Relaxed structures: Fd-3m Si(110) on P21/c SrNb2O6(010)

4 cells of Si(110) on 1 of SrNb2O6(010), with [1-10] along [100]; the film is strained by +1.4% and +0.0% in the plane and −0.4% along its normal. The learned potential PET-MAD placed the film on the substrate, for up to three pairs of terminations. DFT then relaxed up to 6 Å on each side of the interface, with the rest of the substrate held and the rest of the film rigid, and the same atoms of each slab alone.

The strained slab of Fd-3m Si(110) alone (H8Si96), relaxed in r2SCAN+rVV10:
104
Lattice="7.6884 0 0 0.068 11.0025 0 0 0 35.84" pbc="T T F"
Si 3.149 4.298 6.722
Si 6.993 4.298 6.722
Si 3.183 9.8 6.722
Si 7.027 9.8 6.722
Si 1.224 3.171 7.405
Si 5.068 3.171 7.405
Si 1.257 8.672 7.405
Si 5.101 8.672 7.406
Si 3.139 0.012 8.764
Si 6.983 0.012 8.764
Si 1.22 1.356 8.816
Si 5.064 1.356 8.816
Si 3.173 5.513 8.764
Si 7.017 5.513 8.764
Si 1.253 6.857 8.816
Si 5.098 6.858 8.817
Si 1.234 2.799 10.72
Si 5.077 2.799 10.72
Si 3.16 4.173 10.706
Si 7.003 4.173 10.706
Si 1.267 8.3 10.721
Si 5.112 8.301 10.721
Si 3.193 9.674 10.706
Si 7.038 9.675 10.706
Si 3.137 0.038 12.633
Si 6.981 0.038 12.633
Si 1.221 1.409 12.633
Si 5.065 1.409 12.633
Si 3.171 5.539 12.633
Si 7.015 5.539 12.633
Si 1.255 6.91 12.633
Si 5.099 6.91 12.633
Si 1.232 2.788 14.546
Si 5.076 2.788 14.546
Si 3.16 4.16 14.546
Si 7.004 4.16 14.546
Si 1.266 8.29 14.546
Si 5.11 8.29 14.546
Si 3.194 9.661 14.546
Si 7.038 9.661 14.546
Si 3.137 0.038 16.458
Si 6.981 0.038 16.458
Si 1.221 1.409 16.459
Si 5.065 1.409 16.459
Si 3.171 5.539 16.458
Si 7.015 5.539 16.458
Si 1.255 6.91 16.459
Si 5.099 6.91 16.459
Si 1.232 2.788 18.371
Si 5.076 2.788 18.371
Si 3.16 4.16 18.372
Si 7.004 4.16 18.372
Si 1.266 8.29 18.371
Si 5.11 8.29 18.371
Si 3.194 9.661 18.372
Si 7.038 9.661 18.372
Si 3.137 0.038 20.284
Si 6.981 0.038 20.284
Si 1.221 1.409 20.285
Si 5.065 1.409 20.285
Si 3.171 5.539 20.284
Si 7.015 5.539 20.284
Si 1.255 6.91 20.285
Si 5.099 6.91 20.285
Si 1.232 2.788 22.197
Si 5.076 2.788 22.197
Si 3.16 4.16 22.198
Si 7.004 4.16 22.198
Si 1.266 8.29 22.197
Si 5.11 8.29 22.197
Si 3.194 9.661 22.198
Si 7.038 9.661 22.198
Si 3.141 0.042 24.101
Si 6.985 0.042 24.101
Si 1.224 1.41 24.102
Si 5.068 1.41 24.102
Si 3.175 5.543 24.101
Si 7.019 5.543 24.101
Si 1.258 6.911 24.102
Si 5.102 6.911 24.102
Si 1.239 2.798 26.004
Si 5.083 2.798 26.004
Si 3.166 4.162 26.006
Si 7.01 4.162 26.006
Si 1.273 8.299 26.004
Si 5.117 8.299 26.004
Si 3.2 9.663 26.006
Si 7.044 9.663 26.006
Si 3.148 0.062 27.889
Si 6.993 0.062 27.889
Si 1.229 1.401 27.889
Si 5.073 1.401 27.889
Si 3.182 5.563 27.889
Si 7.027 5.563 27.889
Si 1.263 6.902 27.889
Si 5.107 6.902 27.889
H 1.225 2.248 29.12
H 5.069 2.248 29.12
H 3.19 4.714 29.12
H 7.035 4.714 29.12
H 1.259 7.75 29.12
H 5.103 7.75 29.12
H 3.224 10.216 29.12
H 7.069 10.216 29.12
